Relaxed point defects in HgCa3O6 (C2)

Each is one defect in a periodic cell, named by the atoms that it adds and removes. Nearby atoms may have rearranged, and its site needn't be the most stable one. Unless it was free, the lattice is the bulk crystal's, which may come from another functional.

Ca in place of one Hg atom (Ca25Hg7O48, charge -1, atomic moments summing to 0.4 μB), relaxed in r2SCAN:
80
Lattice="6.535 -7.2451 -0.0626 6.535 7.2451 -0.0626 -0.7114 0 12.4472" pbc="T T T"
Ca 6.528 -3.601 -0.063
Ca 6.528 0.017 -0.063
Ca 6.529 3.623 -0.063
Ca 6.529 7.236 -0.062
Ca 3.254 -1.797 -0.026
Ca 3.261 1.822 -0.02
O 7.683 -5.427 0.938
O 7.71 -1.767 0.922
O 10.962 0.012 0.91
O 4.426 -3.616 0.965
O 4.42 0.017 0.991
O 7.688 1.814 0.954
O 4.43 3.629 0.984
O 7.694 5.416 0.956
O 7.128 -6.293 2.015
O 7.1 -2.583 2.009
O 10.361 -0.795 2.009
O 10.302 2.833 1.975
O 3.819 -0.803 2.081
O 7.074 1.015 2.053
O 3.812 2.831 2.084
O 7.074 4.624 2.055
Ca 11.524 1.077 3.025
Ca 8.172 -4.414 3.071
Ca 4.975 -2.63 3.098
Ca 8.229 -0.781 3.079
Ca 4.941 1.023 3.123
Ca 8.22 2.831 3.086
Ca 4.943 4.655 3.12
Ca 1.693 -0.803 3.159
O 6.093 -4.363 4.048
O 9.356 -2.556 4.138
O 9.364 1.065 4.134
O 2.826 -2.574 4.206
O 6.1 -0.736 4.169
O 2.82 1.06 4.212
O 6.086 2.875 4.181
O 6.095 6.494 4.17
Hg 9.383 -2.567 6.13
Hg 9.499 1.105 6.122
Ca 6.147 -4.361 6.162
Hg 2.957 -2.571 6.194
Hg 6.169 -0.761 6.161
Hg 2.854 1.105 6.202
Hg 6.171 2.894 6.161
Hg 6.174 6.555 6.161
O 9.519 -2.572 8.116
O 9.522 1.059 8.116
O 6.258 2.877 8.142
O 2.989 -2.558 8.185
O 6.242 -0.735 8.152
O 2.979 1.067 8.189
O 6.254 6.496 8.152
O 6.253 -4.365 8.274
Ca 7.369 -2.63 9.221
Ca 4.116 -0.782 9.244
Ca 10.652 -0.802 9.163
Ca 7.402 1.023 9.2
Ca 4.125 2.834 9.236
Ca 7.401 4.657 9.203
Ca 4.172 -4.414 9.256
Ca 0.821 1.079 9.298
O 8.524 -0.804 10.241
O 8.531 2.83 10.238
O 5.218 -6.293 10.308
O 5.244 -2.583 10.313
O 1.984 -0.793 10.312
O 5.268 1.015 10.268
O 2.044 2.835 10.346
O 5.271 4.625 10.267
O 7.923 0.016 11.331
O 7.916 3.63 11.338
O 4.659 -5.428 11.385
O 7.917 -3.617 11.356
O 4.634 -1.768 11.4
O 1.382 0.013 11.412
O 4.656 1.814 11.368
O 4.65 5.417 11.367
Ca 9.089 -1.798 12.348
Ca 9.082 1.821 12.342

Ca in place of one Hg atom (Ca25Hg7O48, charge -3, atomic moments summing to 0.7 μB), loosely relaxed in r2SCAN:
80
Lattice="6.535 -7.2451 -0.0626 6.535 7.2451 -0.0626 -0.7114 0 12.4472" pbc="T T T"
Ca 6.509 -3.588 -0.058
Ca 6.522 0.022 -0.063
Ca 3.255 -1.792 -0.02
Ca 3.263 1.82 -0.017
O 7.677 -5.398 0.926
O 7.699 -1.769 0.931
O 10.964 0.021 0.887
O 7.682 1.84 0.943
O 7.694 5.425 0.937
O 4.406 -3.614 0.982
O 4.431 0.024 0.979
O 4.414 3.633 0.97
O 7.146 -6.295 1.993
O 7.04 -2.568 2.009
O 10.36 -0.786 1.987
O 7.08 1.032 2.042
O 10.311 2.79 1.975
O 7 4.659 2.01
O 3.826 -0.8 2.069
O 3.836 2.798 2.064
Ca 11.533 1.069 3.017
Ca 8.193 -4.373 3.057
Ca 8.222 -0.782 3.094
Ca 4.954 1.008 3.123
Ca 8.227 2.914 3.118
Ca 4.918 4.649 3.132
Ca 4.88 -2.656 3.211
Ca 1.694 -0.821 3.187
O 6.139 -4.442 4.028
O 9.4 -2.527 4.041
O 2.694 -2.53 4.138
O 9.366 1.081 4.124
O 6.105 -0.713 4.156
O 2.83 1.084 4.214
O 6.062 2.867 4.179
O 6.067 6.5 4.184
Hg 8.877 -2.628 6.139
Hg 9.457 1.128 6.115
Ca 6.325 -4.393 6.153
Hg 3.781 -2.874 6.192
Hg 6.159 -0.8 6.165
Hg 2.904 1.09 6.201
Hg 6.168 2.892 6.159
Hg 6.172 6.503 6.164
O 9.505 1.062 8.11
O 6.248 2.857 8.141
O 6.242 6.519 8.144
O 9.599 -2.548 8.181
O 6.237 -0.732 8.175
O 2.971 1.094 8.187
O 6.298 -4.421 8.288
O 2.886 -2.482 8.298
Ca 4.135 -4.327 9.183
Ca 7.411 -2.641 9.183
Ca 4.078 -0.816 9.208
Ca 10.644 -0.789 9.154
Ca 7.382 1.007 9.193
Ca 4.123 2.868 9.23
Ca 7.434 4.65 9.172
Ca 0.815 1.067 9.324
O 5.196 -6.275 10.309
O 5.291 -2.573 10.322
O 8.518 -0.802 10.257
O 5.248 1.014 10.274
O 8.493 2.778 10.255
O 5.3 4.656 10.287
O 1.961 -0.774 10.354
O 2.045 2.816 10.364
O 7.905 0.015 11.345
O 7.926 3.633 11.341
O 4.645 -5.398 11.378
O 7.917 -3.615 11.359
O 4.629 -1.771 11.392
O 4.658 1.834 11.373
O 4.632 5.427 11.376
O 1.363 0.041 11.455
Ca 12.342 0.006 12.317
Ca 9.075 1.825 12.34
Ca 9.075 -1.795 12.35
Ca 5.817 3.636 12.377

Ca in place of one Hg atom (Ca25Hg7O48, charge -5, atomic moments summing to 0.7 μB), loosely relaxed in r2SCAN:
80
Lattice="6.535 -7.2451 -0.0626 6.535 7.2451 -0.0626 -0.7114 0 12.4472" pbc="T T T"
Ca 6.537 -3.6 -0.063
Ca 6.537 7.239 -0.059
Ca 3.267 -1.811 -0.02
Ca 3.269 1.802 -0.026
O 7.701 -5.392 0.925
O 7.716 -1.787 0.921
O 10.994 0.02 0.867
O 7.703 1.81 0.931
O 7.707 5.406 0.928
O 4.423 -3.624 0.978
O 4.447 0 0.967
O 4.419 3.617 0.96
O 10.357 -0.791 1.948
O 7.173 -6.297 1.988
O 7.042 -2.583 1.993
O 7.096 0.998 2.027
O 3.866 2.749 2.04
O 10.34 2.759 1.965
O 7.03 4.599 1.984
O 3.817 -0.81 2.057
Ca 8.228 -4.348 3.097
Ca 8.259 -0.828 3.118
Ca 4.963 0.992 3.127
Ca 11.566 1.019 3.052
Ca 8.244 2.87 3.113
Ca 4.891 -2.653 3.209
Ca 1.672 -0.856 3.206
Ca 4.936 4.646 3.151
O 6.123 -4.42 4.008
O 9.456 -2.541 3.973
O 2.707 -2.588 4.093
O 6.125 -0.691 4.113
O 9.37 1.067 4.118
O 6.105 6.431 4.076
O 2.839 1.06 4.21
O 6.088 2.827 4.176
Hg 8.547 -2.619 6.118
Hg 12.46 -0.262 6.106
Hg 9.491 1.077 6.12
Ca 6.153 -4.415 6.16
Hg 3.819 -2.606 6.201
Hg 6.176 -0.81 6.16
Hg 2.891 1.082 6.203
Hg 6.185 2.875 6.159
O 9.509 1.067 8.127
O 6.273 2.832 8.143
O 9.666 -2.579 8.224
O 6.238 -0.692 8.208
O 2.976 1.07 8.195
O 6.292 6.444 8.235
O 6.252 -4.424 8.312
O 2.914 -2.545 8.353
Ca 7.477 -2.651 9.109
Ca 10.696 -0.845 9.118
Ca 4.135 -4.354 9.222
Ca 4.106 -0.832 9.204
Ca 7.402 0.993 9.191
Ca 4.123 2.877 9.208
Ca 7.432 4.65 9.164
Ca 0.795 1.023 9.286
O 5.197 -6.296 10.339
O 5.323 -2.585 10.327
O 8.546 -0.813 10.266
O 5.261 1 10.288
O 8.495 2.753 10.281
O 5.336 4.604 10.335
O 2.007 -0.785 10.373
O 2.032 2.763 10.356
O 7.941 -3.627 11.343
O 4.66 -5.393 11.396
O 4.646 -1.787 11.397
O 7.918 0.002 11.352
O 4.66 1.811 11.388
O 7.945 3.621 11.363
O 4.656 5.406 11.392
O 1.37 0.019 11.459
Ca 9.095 -1.811 12.34
Ca 9.094 1.803 12.348
Ca 5.826 0.001 12.382
Ca 5.827 3.606 12.383

Ca in place of one O atom (Ca25Hg8O47, charge +2), relaxed in r2SCAN:
80
Lattice="6.535 -7.2451 -0.0626 6.535 7.2451 -0.0626 -0.7114 0 12.4472" pbc="T T T"
Ca 0.026 -0.002 0.009
Ca 6.461 3.587 0.021
O 4.496 -0.073 0.932
O 7.733 1.781 0.927
O 7.704 5.465 0.938
O 4.436 -3.607 0.976
O 7.66 -1.838 0.999
O 10.936 -0.085 0.985
O 7.958 -5.292 1.223
O 4.606 3.022 1.468
Ca 9.249 -3.319 1.689
O 10.346 -1.093 1.937
O 7.053 -6.167 2.038
O 3.8 -0.765 2.04
O 7.135 0.965 2.013
O 10.38 2.803 1.993
O 7.173 4.628 2.036
O 7.061 -2.66 2.11
Ca 11.373 0.956 3.046
Ca 4.972 1.125 2.968
Ca 4.854 -2.56 3.119
Ca 1.738 -0.786 3.115
Ca 8.13 -0.755 3.139
Ca 8.256 2.797 3.067
Ca 5.234 4.64 3.217
Ca 7.772 -4.674 3.601
O 9.365 -2.832 3.948
O 6.034 -0.729 4.129
O 9.324 0.959 4.12
O 2.768 -2.566 4.22
O 2.823 1.069 4.219
O 6.155 2.815 4.192
O 6.152 6.576 4.169
O 5.709 -4.417 4.34
Hg 9.476 -2.679 5.969
Hg 6.129 -0.688 6.109
Hg 9.455 1.069 6.098
Hg 2.896 -2.541 6.201
Hg 2.938 1.066 6.217
Hg 6.213 2.899 6.169
Hg 6.248 6.574 6.157
Hg 5.96 -4.369 6.309
O 9.542 -2.548 7.946
O 6.263 -0.703 8.084
O 9.58 1.13 8.067
O 6.269 2.964 8.139
O 6.32 6.567 8.133
O 6.281 -4.352 8.247
O 3.016 -2.55 8.181
O 2.992 1.093 8.194
Ca 7.408 -2.528 9.104
Ca 10.719 -0.748 9.055
Ca 7.405 1.121 9.115
Ca 4.161 -0.787 9.215
Ca 4.16 2.863 9.203
Ca 7.413 4.696 9.226
Ca 4.128 -4.382 9.288
Ca 0.883 1.068 9.312
O 8.548 -0.72 10.083
O 5.304 1.012 10.19
O 5.242 4.672 10.22
O 5.254 -6.24 10.304
O 5.365 -2.62 10.277
O 2.038 -0.749 10.329
O 8.546 2.876 10.259
O 8.552 -4.262 10.372
O 7.944 0.071 11.204
O 4.694 -1.824 11.347
O 4.725 1.807 11.298
O 7.868 3.638 11.349
O 4.689 -5.454 11.438
O 1.372 0.012 11.419
O 4.714 5.453 11.359
O 8.088 -3.567 11.621
Ca 9.185 -1.568 12.044
Ca 5.854 0.01 12.323
Ca 2.709 1.671 12.302
Ca 9.08 1.868 12.334
Ca 5.798 -3.632 12.371
Ca 2.553 -1.835 12.391

Ca in place of one O atom (Ca25Hg8O47, charge -2), relaxed in r2SCAN:
80
Lattice="6.535 -7.2451 -0.0626 6.535 7.2451 -0.0626 -0.7114 0 12.4472" pbc="T T T"
Ca 6.525 7.203 -0.046
Ca 3.141 1.656 0.116
O 7.514 -1.633 0.903
O 7.905 1.685 0.885
Ca 4.72 4.08 0.886
O 7.599 -5.401 0.976
O 4.486 -3.606 0.964
O 4.436 -0.051 1.027
O 10.912 -0.138 0.991
O 7.661 5.286 1.017
O 6.807 4.358 1.848
O 10.344 -1.207 1.892
O 7.054 -6.3 2.026
O 7.114 -2.593 1.974
O 7.062 1.091 1.957
O 10.415 2.781 1.964
O 3.687 -0.819 2.058
O 3.721 2.883 2.278
Ca 8.15 -0.785 3.026
Ca 8.198 2.796 3.031
Ca 8.219 -4.438 3.135
Ca 4.941 -2.593 3.057
Ca 11.534 0.96 3.096
Ca 4.85 1.102 3.088
Ca 1.586 -0.823 3.227
Ca 4.816 4.67 3.759
O 6.017 -0.726 4.013
O 9.351 0.993 4.018
O 6.106 6.502 4.046
O 2.784 -2.637 4.128
O 6.014 -4.362 4.168
O 6.129 2.771 4.244
O 9.039 -2.547 4.329
O 2.748 0.958 4.299
Hg 6.216 -0.833 5.981
Hg 9.541 0.978 6.01
Hg 6.21 -4.393 6.146
Hg 2.92 -2.584 6.11
Hg 6.182 2.909 6.24
Hg 9.316 -2.616 6.339
Hg 2.846 1.051 6.275
Hg 5.433 5.915 6.346
O 6.388 -0.91 7.938
O 9.639 1.04 7.994
O 6.353 -4.397 8.127
O 3.115 -2.552 8.082
O 3.013 1.094 8.243
O 6.297 3.002 8.219
O 6.421 6.588 8.251
O 9.537 -2.693 8.351
Ca 7.335 1.038 9.001
Ca 4.228 -4.442 9.15
Ca 10.778 -0.832 9.099
Ca 7.518 4.781 9.089
Ca 7.443 -2.626 9.177
Ca 4.281 -0.753 9.167
Ca 0.907 1.011 9.284
Ca 4.192 2.699 9.582
O 5.406 0.877 10.031
O 8.666 2.764 10.042
O 8.508 -0.675 10.117
O 5.27 -6.272 10.297
O 5.365 -2.644 10.252
O 5.365 4.684 10.339
O 2.149 -0.727 10.371
O 8.38 -4.453 10.461
O 8.309 3.682 11.138
O 7.921 0.244 11.163
O 4.698 -1.838 11.313
O 4.734 -5.421 11.394
O 4.624 5.375 11.45
O 1.334 -0.118 11.457
O 8.169 -3.53 11.607
O 4.453 2.395 12.066
Ca 6.339 3.493 12.074
Ca 8.728 -1.434 12.194
Ca 5.627 0.294 12.165
Ca 9.227 1.848 12.289
Ca 5.882 -3.579 12.363
Ca 2.649 -1.807 12.4

Ca in place of one O atom (Ca25Hg8O47, charge -4), relaxed in r2SCAN:
80
Lattice="6.535 -7.2451 -0.0626 6.535 7.2451 -0.0626 -0.7114 0 12.4472" pbc="T T T"
Ca 9.749 1.787 -0.072
Ca 6.576 -3.642 -0.041
Ca 6.517 -0.022 -0.008
Ca 6.451 3.664 -0.032
O 4.369 3.547 0.643
O 11.05 0.092 0.878
O 4.374 -3.673 0.991
O 7.736 -1.928 0.972
O 7.614 1.77 1.021
O 7.78 5.589 0.966
O 8.036 -5.267 1.149
O 4.435 0.423 1.203
O 4.018 -0.815 1.93
O 10.465 -0.821 1.903
O 7.076 -6.043 2.006
O 6.945 -2.636 2.026
O 10.198 2.802 2
O 7.16 4.697 1.985
O 7.31 0.76 2.078
Ca 3.763 2.62 2.46
Ca 11.393 1.037 3.022
Ca 4.83 -2.666 3.089
Ca 8.389 -1.039 3.088
Ca 1.815 -0.614 3.111
Ca 8.055 2.776 3.157
Ca 5.196 4.91 3.225
Ca 5.281 0.621 3.435
Ca 7.793 -4.384 3.547
O 9.556 -2.883 3.521
O 5.781 2.786 3.479
O 3.034 1.109 3.913
O 9.383 0.867 4.145
O 6.2 6.688 4.132
O 2.786 -2.456 4.152
O 5.647 -4.411 4.259
O 6.276 -1.151 4.255
Hg 9.484 1 6.146
Hg 7.011 2.794 6.148
Hg 8.659 -2.934 6.187
Hg 2.873 -2.489 6.159
Hg 6.315 -0.916 6.243
Hg 2.024 1.236 6.187
Hg 6.264 6.609 6.163
Hg 5.968 -4.37 6.263
O 9.57 1.096 8.147
O 2.997 -2.567 8.16
O 9.589 -2.461 8.211
O 6.286 -0.73 8.217
O 6.244 6.458 8.174
O 6.169 -4.298 8.263
O 3.07 1.057 8.276
O 6.283 2.86 8.31
Ca 4.109 -0.725 9.148
Ca 0.922 1.014 9.126
Ca 4.172 2.884 9.072
Ca 7.465 -2.54 9.169
Ca 10.682 -0.788 9.159
Ca 7.381 1.082 9.229
Ca 7.345 4.6 9.185
Ca 4.132 -4.374 9.279
O 8.485 -4.419 10.113
O 5.324 -6.17 10.304
O 5.233 -2.533 10.349
O 1.993 -0.88 10.298
O 8.545 -0.753 10.299
O 5.345 0.821 10.313
O 8.603 2.855 10.324
O 5.286 4.673 10.349
O 7.87 -3.615 11.222
O 4.763 1.812 11.249
O 4.701 -5.393 11.423
O 1.444 -0.011 11.373
O 7.92 0.005 11.423
O 7.869 3.594 11.389
O 4.757 5.623 11.37
O 4.632 -1.84 11.524
Ca 2.638 1.847 12.063
Ca 9.176 -1.868 12.316
Ca 2.534 -1.855 12.376
Ca -0.628 0.092 12.433

Ca in place of one O atom (Ca25Hg8O47, charge +1, atomic moments summing to 0.8 μB), relaxed in r2SCAN:
80
Lattice="6.535 -7.2451 -0.0626 6.535 7.2451 -0.0626 -0.7114 0 12.4472" pbc="T T T"
Ca 0.029 0.015 0.025
Ca 6.448 3.594 0.034
O 4.497 -0.086 0.935
O 7.729 1.787 0.938
O 4.441 -3.608 0.972
O 7.696 -1.797 0.955
O 10.947 -0.034 0.956
O 7.699 5.459 0.951
O 7.946 -5.304 1.196
O 4.615 2.982 1.455
Ca 9.246 -3.338 1.617
O 10.386 -1.063 1.909
O 7.05 -2.63 2.03
O 3.802 -0.783 2.041
O 7.159 0.946 2.023
O 10.372 2.812 1.99
O 7.083 -6.167 2.068
O 7.147 4.631 2.052
Ca 11.396 0.963 3.044
Ca 4.985 1.112 2.973
Ca 4.881 -2.571 3.119
Ca 1.736 -0.8 3.131
Ca 8.252 2.79 3.073
Ca 8.186 -0.805 3.159
Ca 5.175 4.627 3.254
Ca 7.847 -4.649 3.643
O 9.411 -2.84 3.778
O 6.057 -0.743 4.115
O 9.344 0.964 4.117
O 2.786 -2.581 4.219
O 2.854 1.011 4.223
O 6.163 2.802 4.197
O 6.152 6.565 4.175
O 5.736 -4.426 4.312
Hg 8.999 -2.88 6.061
Hg 6.155 -0.704 6.098
Hg 9.471 1.068 6.096
Hg 2.909 -2.545 6.199
Hg 2.954 1.073 6.223
Hg 6.202 2.9 6.173
Hg 6.236 6.574 6.163
Hg 6.003 -4.352 6.293
O 9.581 -2.513 8.102
O 6.261 -0.69 8.08
O 9.574 1.144 8.067
O 6.27 2.973 8.143
O 6.324 6.568 8.139
O 3.014 -2.538 8.181
O 2.996 1.099 8.208
O 6.263 -4.354 8.254
Ca 7.438 -2.529 9.088
Ca 10.711 -0.753 9.053
Ca 7.401 1.13 9.108
Ca 4.169 -0.772 9.208
Ca 4.148 2.904 9.202
Ca 7.411 4.701 9.227
Ca 4.137 -4.374 9.275
Ca 0.879 1.07 9.303
O 8.525 -0.692 10.095
O 5.304 1.023 10.188
O 5.254 -6.236 10.311
O 5.368 -2.601 10.271
O 2.045 -0.753 10.328
O 8.554 2.889 10.257
O 5.276 4.685 10.264
O 8.521 -4.312 10.377
O 7.93 0.114 11.213
O 4.687 -1.812 11.344
O 4.726 1.815 11.297
O 4.695 -5.433 11.435
O 1.363 -0.008 11.419
O 7.868 3.638 11.352
O 4.698 5.465 11.379
O 8.109 -3.566 11.611
Ca 9.166 -1.529 12.05
Ca 5.854 0.024 12.327
Ca 2.711 1.65 12.296
Ca 9.079 1.878 12.336
Ca 5.805 -3.612 12.353
Ca 2.549 -1.841 12.396

Hg in place of one Ca atom (Ca23Hg9O48, charge +2, atomic moments summing to 1.8 μB), loosely relaxed in r2SCAN:
80
Lattice="6.535 -7.2451 -0.0626 6.535 7.2451 -0.0626 -0.7114 0 12.4472" pbc="T T T"
Ca 9.76 -1.839 -0.091
Ca 3.267 1.82 -0.019
O 7.558 -5.701 0.888
O 4.449 -3.647 0.944
O 10.973 0.013 0.935
O 7.714 1.799 0.932
O 7.689 -1.825 0.96
O 4.407 0 0.959
O 4.429 3.612 1.007
O 7.732 5.431 0.975
O 7.153 -2.704 2.027
O 3.819 -0.813 2.046
O 10.41 -0.817 1.987
O 7.077 1.014 2.019
O 10.377 2.803 1.977
O 7.079 4.637 2.007
O 3.742 2.831 2.066
O 7.211 -6.081 2.232
Ca 4.982 -2.6 3.09
Ca 8.215 -0.774 3.078
Ca 4.958 1.026 3.112
Ca 11.518 1.051 3.09
Ca 8.238 2.825 3.067
Ca 1.727 -0.767 3.192
Ca 4.975 4.634 3.152
Ca 8.3 -4.317 3.284
O 9.372 1.058 4.084
O 6.105 -4.35 4.18
O 2.843 -2.577 4.152
O 9.421 -2.466 4.19
O 6.108 -0.756 4.164
O 6.109 2.862 4.166
O 6.118 6.494 4.165
O 2.87 1.061 4.258
Hg 2.881 -2.508 6.128
Hg 9.414 1.061 6.065
Hg 6.174 6.502 6.149
Hg 6.176 -4.332 6.156
Hg 9.464 -2.505 6.172
Hg 6.17 -0.748 6.152
Hg 2.937 1.064 6.236
Hg 6.174 2.876 6.152
O 9.471 1.056 8.049
O 6.24 -4.352 8.129
O 2.931 -2.48 8.116
O 6.241 -0.76 8.141
O 6.234 2.861 8.14
O 6.233 6.49 8.136
O 9.504 -2.585 8.15
O 2.978 1.051 8.219
Ca 4.052 -4.33 9.037
Ca 10.619 -0.777 9.113
Ca 7.367 -2.605 9.215
Ca 4.134 -0.78 9.229
Ca 0.832 1.048 9.212
Ca 7.383 1.023 9.197
Ca 4.11 2.82 9.244
Ca 7.372 4.629 9.155
O 5.149 -6.105 10.065
O 8.598 2.829 10.239
O 5.199 -2.702 10.28
O 1.936 -0.819 10.312
O 8.526 -0.815 10.256
O 5.264 1.008 10.288
O 1.968 2.796 10.33
O 5.267 4.644 10.294
O 4.663 -1.827 11.35
O 7.942 0 11.347
O 7.919 3.611 11.305
O 4.625 5.425 11.347
O 4.78 -5.678 11.396
O 7.904 -3.647 11.361
O 1.382 0.006 11.372
O 4.639 1.799 11.379
Ca 9.084 1.817 12.324
Ca 5.823 -3.653 12.377
Ca 2.59 -1.841 12.393
Ca 5.82 -0.012 12.377
Ca 5.82 3.562 12.376
Hg 5.814 7.044 12.367

Hg in place of one Ca atom (Ca23Hg9O48, charge -2), loosely relaxed in r2SCAN:
80
Lattice="6.535 -7.2451 -0.0626 6.535 7.2451 -0.0626 -0.7114 0 12.4472" pbc="T T T"
Ca 3.277 -1.832 -0.03
Ca 6.54 -0.002 -0.045
Ca 3.245 1.869 0.024
Ca 6.523 3.612 -0.024
Ca 9.905 -1.667 0.164
O 11.3 0.137 0.34
O 7.733 1.79 0.934
O 7.698 -5.43 0.992
O 4.44 -3.625 0.956
O 7.633 -1.82 0.95
O 4.413 -0.004 0.975
O 7.832 5.213 1.045
O 4.448 3.526 1.068
O 10.396 2.728 1.941
O 7.106 0.978 2.03
O 7.194 -6.266 2.119
O 7.097 -2.658 2.062
O 3.846 -0.845 2.072
O 7.048 4.545 2.115
O 3.823 2.743 2.173
O 10.189 -1.112 2.317
Ca 11.431 0.697 2.7
Ca 8.264 2.763 3.031
Ca 8.21 -4.482 3.119
Ca 4.966 -2.707 3.083
Ca 1.688 -0.849 3.126
Ca 4.981 0.947 3.121
Ca 8.242 -0.891 3.155
Ca 4.873 4.576 3.218
O 6.067 -4.46 4.136
O 9.37 1.034 4.126
O 2.845 -2.634 4.161
O 6.033 -0.854 4.209
O 6.139 2.748 4.205
O 6.14 6.421 4.191
O 2.865 0.949 4.265
O 9.238 -2.789 4.368
Hg 6.201 -4.325 6.096
Hg 2.892 -2.492 6.13
Hg 9.46 1.089 6.093
Hg 6.142 -0.754 6.182
Hg 2.937 1.098 6.238
Hg 6.186 2.832 6.178
Hg 6.163 6.537 6.159
Hg 9.39 -2.629 6.31
O 6.328 -4.22 8.079
O 2.944 -2.39 8.114
O 9.51 1.125 8.079
O 6.233 6.554 8.144
O 6.254 -0.683 8.159
O 2.996 1.196 8.225
O 6.227 2.915 8.155
O 9.564 -2.462 8.271
Ca 4.138 -4.256 9.074
Ca 0.827 1.114 9.233
Ca 7.392 1.075 9.222
Ca 7.372 4.686 9.18
Ca 7.442 -2.521 9.314
Ca 4.11 -0.68 9.255
Ca 10.659 -0.718 9.314
Ca 4.128 2.981 9.409
O 5.232 -6.064 10.078
O 8.54 2.885 10.135
O 5.285 -2.447 10.215
O 8.452 -4.435 10.301
O 1.927 -0.76 10.298
O 8.523 -0.682 10.27
O 5.273 1.042 10.286
O 5.471 4.8 10.389
O 4.141 4.705 11.028
O 4.719 -5.084 11.059
O 7.952 3.627 11.292
O 7.958 -3.545 11.396
O 4.618 -1.782 11.365
O 1.402 0.029 11.442
O 7.901 0.065 11.389
O 4.653 1.798 11.408
Ca 9.236 1.818 12.198
Hg 5.911 7.088 12.158
Ca 5.847 -3.624 12.382

Hg in place of one Ca atom (Ca23Hg9O48, charge -4), loosely relaxed in r2SCAN:
80
Lattice="6.535 -7.2451 -0.0626 6.535 7.2451 -0.0626 -0.7114 0 12.4472" pbc="T T T"
Ca 3.258 -1.823 -0.018
Ca 6.521 0.019 -0.045
Ca 3.221 1.886 0.039
Ca 6.525 3.617 -0.042
Ca 9.891 -1.661 0.162
O 11.287 0.135 0.333
O 7.716 1.813 0.927
O 7.655 -5.35 0.981
O 4.429 -3.621 0.961
O 7.623 -1.792 0.954
O 4.402 0.035 0.959
O 4.429 3.536 1.069
O 7.846 5.169 1.055
O 10.406 2.683 1.915
O 7.082 1.004 2.023
O 7.067 -2.627 2.066
O 3.858 -0.836 2.05
O 0.735 0.924 2.11
O 6.951 4.574 2.069
O 3.796 2.753 2.173
O 10.181 -1.09 2.308
Ca 11.456 0.72 2.725
Ca 8.269 2.841 3.046
Ca 8.179 -4.491 3.113
Ca 4.888 -2.736 3.147
Ca 4.965 0.944 3.122
Ca 1.698 -0.887 3.182
Ca 8.225 -0.856 3.152
Ca 4.846 4.586 3.218
O 2.768 -2.598 4.036
O 6.102 -4.566 4.065
O 9.333 1.039 4.117
O 6.03 -0.838 4.196
O 6.093 2.753 4.196
O 6.096 6.41 4.202
O 2.865 0.982 4.269
O 9.212 -2.776 4.368
Hg 6.258 -4.394 6.076
Hg 3.662 -3.062 6.114
Hg 9.452 1.136 6.105
Hg 6.099 -0.809 6.186
Hg 6.18 2.822 6.178
Hg 6.153 6.545 6.172
Hg 9.362 -2.626 6.318
Hg 2.922 1.094 6.252
O 6.486 -4.259 8.089
O 9.486 1.091 8.112
O 6.257 -0.71 8.167
O 3.007 1.221 8.234
O 6.227 2.886 8.15
O 6.212 6.578 8.151
O 9.57 -2.458 8.275
O 2.874 -2.301 8.277
Ca 4.111 -4.169 9.01
Ca 7.425 4.692 9.138
Ca 4.075 -0.704 9.224
Ca 0.838 1.123 9.221
Ca 7.376 1.05 9.208
Ca 7.443 -2.532 9.309
Ca 10.662 -0.694 9.305
Ca 4.13 2.982 9.404
O 5.228 -6.021 10.062
O 8.501 2.837 10.151
O 8.465 -4.424 10.327
O 5.341 -2.4 10.266
O 8.531 -0.693 10.3
O 5.256 1.055 10.3
O 5.46 4.731 10.326
O 1.899 -0.732 10.351
O 4.689 -5.038 11.026
O 4.157 4.751 11.056
O 7.953 3.63 11.297
O 7.959 -3.527 11.413
O 4.594 -1.761 11.377
O 7.883 0.064 11.398
O 4.63 1.82 11.416
O 1.365 0.071 11.49
Ca 9.226 1.829 12.188
Hg 5.903 7.11 12.16
Ca 5.827 -3.582 12.375

Hg in place of one Ca atom (Ca23Hg9O48, charge +1, atomic moments summing to 0.9 μB), loosely relaxed in r2SCAN:
80
Lattice="6.535 -7.2451 -0.0626 6.535 7.2451 -0.0626 -0.7114 0 12.4472" pbc="T T T"
Ca 9.756 -1.82 -0.093
Ca 3.283 -1.828 -0.03
Ca 3.257 1.823 -0.02
Ca 6.537 3.576 -0.041
O 7.527 -5.733 0.818
O 11.003 0.036 0.887
O 7.716 1.792 0.935
O 4.436 -3.624 0.965
O 7.685 -1.827 0.956
O 4.408 0.012 0.963
O 4.411 3.615 0.998
O 7.743 5.372 0.995
O 7.161 -2.715 2.025
O 10.434 -0.798 1.957
O 7.088 1.004 2.03
O 10.381 2.802 1.994
O 3.835 -0.808 2.067
O 3.743 2.827 2.069
O 7.09 4.585 2.065
O 7.223 -6.09 2.189
Ca 11.54 1.043 3.047
Ca 4.986 -2.61 3.088
Ca 8.24 -0.78 3.054
Ca 4.962 1.02 3.099
Ca 8.253 2.812 3.073
Ca 4.99 4.643 3.123
Ca 1.717 -0.797 3.154
Ca 8.296 -4.334 3.266
O 6.129 -0.76 4.149
O 9.401 1.037 4.107
O 6.115 -4.363 4.194
O 2.858 -2.578 4.19
O 9.429 -2.48 4.18
O 2.867 1.05 4.249
O 6.101 2.855 4.166
O 6.119 6.498 4.169
Hg 6.188 -0.742 6.132
Hg 9.435 1.068 6.089
Hg 6.158 2.876 6.147
Hg 6.176 6.505 6.148
Hg 6.163 -4.337 6.169
Hg 2.908 -2.537 6.168
Hg 9.474 -2.505 6.161
Hg 2.929 1.057 6.224
O 6.239 -4.348 8.147
O 9.51 -2.576 8.138
O 6.237 -0.754 8.118
O 9.476 1.062 8.072
O 6.211 2.861 8.131
O 6.233 6.486 8.133
O 2.96 -2.537 8.154
O 2.968 1.049 8.209
Ca 10.624 -0.763 9.135
Ca 4.087 -4.391 9.208
Ca 7.375 -2.592 9.217
Ca 4.127 -0.793 9.237
Ca 0.818 1.047 9.233
Ca 7.369 1.016 9.203
Ca 7.373 4.622 9.164
Ca 4.103 2.816 9.253
O 5.218 -6.213 10.175
O 8.481 2.833 10.219
O 5.255 -2.607 10.268
O 1.943 -0.824 10.297
O 8.526 -0.81 10.251
O 5.249 1.006 10.287
O 1.97 2.804 10.325
O 5.258 4.632 10.281
O 4.608 -5.394 11.276
O 7.929 0.002 11.344
O 7.903 3.642 11.328
O 4.614 5.394 11.35
O 7.905 -3.636 11.357
O 4.643 -1.816 11.369
O 1.412 0.011 11.363
O 4.637 1.806 11.383
Ca 9.087 1.838 12.307
Hg 5.812 7.052 12.26
Ca 5.799 -3.658 12.359
Ca 5.815 -0.011 12.378
